Relaxed structures: Fm-3m TiN(100) on P-3m1 SrZn2As2(0001)

5 cells of TiN(100) on 3 of SrZn2As2(0001), with [001] along [11-20]; the film is strained by +3.2% and −0.7% in the plane and −0.2% along its normal. The learned potential PET-MAD placed the film on the substrate, for up to three pairs of terminations. DFT then relaxed up to 6 Å on each side of the interface, with the rest of the substrate held and the rest of the film rigid, and the same atoms of each slab alone.

The interface (24 As, 30 N, 12 Sr, 30 Ti and 24 Zn atoms), relaxed in r2SCAN+rVV10:
120
Lattice="4.2022 0 0 -2.1011 10.9177 0 0 0 53.76" pbc="T T F"
Zn 2.1 1.214 6.99
Zn -0.001 4.853 6.99
Zn 2.1 8.492 6.99
As -0.003 2.425 7.338
As 2.098 6.065 7.338
As -0.003 9.704 7.338
Sr 0 0.004 9.444
Sr 2.101 3.643 9.444
Sr 0 7.282 9.444
As 2.101 1.213 11.415
As 0 4.852 11.415
As 2.101 8.492 11.415
Zn 0 2.426 12.135
Zn 2.101 6.065 12.135
Zn 0 9.705 12.135
Zn 2.101 1.213 14.003
Zn 0 4.852 14.003
Zn 2.101 8.492 14.003
As 0 2.426 14.723
As 2.101 6.065 14.723
As 0 9.705 14.723
Sr 0 0 16.692
Sr 2.101 3.639 16.692
Sr 0 7.279 16.692
As 2.101 1.213 18.662
As 0 4.852 18.662
As 2.101 8.492 18.662
Zn 0 2.426 19.382
Zn 2.101 6.065 19.382
Zn 0 9.705 19.382
Zn 2.101 1.213 21.25
Zn 0 4.852 21.25
Zn 2.101 8.492 21.25
As 0 2.426 21.97
As 2.101 6.065 21.97
As 0 9.705 21.97
Sr 0 0 23.939
Sr 2.101 3.639 23.939
Sr 0 7.279 23.939
As 2.101 1.213 25.908
As 0 4.852 25.908
As 2.101 8.492 25.908
Zn 0 2.426 26.628
Zn 2.101 6.065 26.628
Zn 0 9.705 26.628
Zn 2.101 1.213 28.497
Zn 0 4.852 28.497
Zn 2.101 8.492 28.497
As 0 2.425 29.227
As 2.101 6.065 29.212
As 0 9.7 29.207
Sr 2.102 3.665 31.192
Sr 0 7.282 31.183
Sr 2.102 10.89 31.166
As 0 4.907 33.209
As 2.102 8.497 33.183
As 2.103 1.114 33.294
Zn 0.003 2.425 33.509
Zn 2.102 6.146 33.92
Zn 0 9.508 33.94
N 2.101 6.522 36.077
N 0.002 8.855 36.062
N 0.003 0.126 36.196
Ti 0.002 6.458 36.248
Ti 2.101 8.915 36.169
Ti 2.103 0.24 36.252
N 2.102 2.289 36.278
Ti 2.101 4.333 36.346
N -0.001 4.389 36.291
Ti 0.001 2.261 36.375
N 0.002 6.633 38.247
Ti 0.001 8.834 38.209
N 2.103 8.809 38.222
Ti 0.001 0.034 38.311
N 2.102 0.069 38.287
N 0.001 2.251 38.339
N 2.102 4.441 38.324
Ti 2.102 6.645 38.251
Ti 2.102 2.243 38.383
Ti 0.001 4.45 38.363
Ti 2.103 8.801 40.343
N 0.001 0.071 40.429
Ti 2.103 0.061 40.384
Ti 0.001 2.252 40.419
Ti 2.102 4.449 40.404
Ti 0.002 6.639 40.353
N 2.103 6.629 40.396
N 0.001 8.807 40.388
N 2.102 2.253 40.462
N 0.002 4.445 40.453
Ti 0.001 0.075 42.529
N 2.104 0.074 42.501
N 0.003 2.257 42.501
Ti 2.102 2.258 42.529
Ti 0.001 4.442 42.529
N 2.104 4.441 42.501
N 0.003 6.625 42.501
Ti 2.103 6.625 42.529
Ti 0.001 8.809 42.529
N 2.104 8.808 42.501
N 0.002 0.073 44.623
Ti 2.102 0.073 44.603
Ti 0.001 2.257 44.603
N 2.103 2.256 44.623
N 0.002 4.44 44.623
Ti 2.102 4.44 44.603
Ti 0.001 6.624 44.603
N 2.103 6.623 44.623
N 0.002 8.807 44.623
Ti 2.102 8.807 44.603
Ti 0.003 0.071 46.592
Ti 2.104 2.255 46.592
Ti 0.003 4.439 46.592
Ti 2.104 6.622 46.592
Ti 0.003 8.806 46.592
N 2.105 0.075 46.763
N 0.004 2.259 46.763
N 2.105 4.442 46.763
N 0.004 6.626 46.763
N 2.105 8.809 46.763

The strained slab of Fm-3m TiN(100) alone (30 N and 30 Ti atoms), relaxed in r2SCAN+rVV10:
60
Lattice="4.2022 0 0 -2.1011 10.9177 0 0 0 24" pbc="T T F"
N 0.005 0.073 6.693
N 2.106 2.256 6.693
N 0.005 4.441 6.693
N 2.106 6.624 6.693
N 0.005 8.807 6.693
Ti 2.106 0.073 6.853
Ti 0.005 2.256 6.853
Ti 2.106 4.44 6.853
Ti 0.005 6.624 6.853
Ti 2.106 8.807 6.852
N 2.106 0.074 8.827
N 0.005 2.256 8.827
N 2.106 4.441 8.827
N 0.005 6.624 8.827
N 2.106 8.807 8.827
Ti 0.005 0.073 8.854
Ti 2.106 2.258 8.854
Ti 0.005 4.44 8.854
Ti 2.106 6.625 8.854
Ti 0.005 8.808 8.854
Ti 2.106 0.073 10.917
Ti 0.005 2.257 10.917
Ti 2.106 4.44 10.917
Ti 0.005 6.624 10.917
Ti 2.106 8.807 10.917
N 0.005 0.073 10.968
N 2.107 2.257 10.968
N 0.005 4.44 10.968
N 2.106 6.624 10.968
N 0.005 8.807 10.968
N 2.107 0.074 13.04
N 0.006 2.257 13.04
N 2.107 4.441 13.04
N 0.006 6.624 13.04
N 2.107 8.808 13.04
Ti 0.004 0.074 13.068
Ti 2.106 2.258 13.068
Ti 0.004 4.442 13.068
Ti 2.106 6.625 13.068
Ti 0.005 8.809 13.068
Ti 2.105 0.073 15.142
Ti 0.004 2.256 15.142
Ti 2.105 4.44 15.142
Ti 0.004 6.624 15.142
Ti 2.105 8.807 15.142
N 0.006 0.072 15.162
N 2.107 2.256 15.162
N 0.006 4.44 15.162
N 2.107 6.623 15.162
N 0.006 8.807 15.162
Ti 0.006 0.071 17.131
Ti 2.107 2.255 17.131
Ti 0.006 4.438 17.131
Ti 2.107 6.622 17.131
Ti 0.006 8.806 17.131
N 2.108 0.075 17.302
N 0.007 2.259 17.302
N 2.108 4.442 17.302
N 0.007 6.626 17.302
N 2.108 8.809 17.302
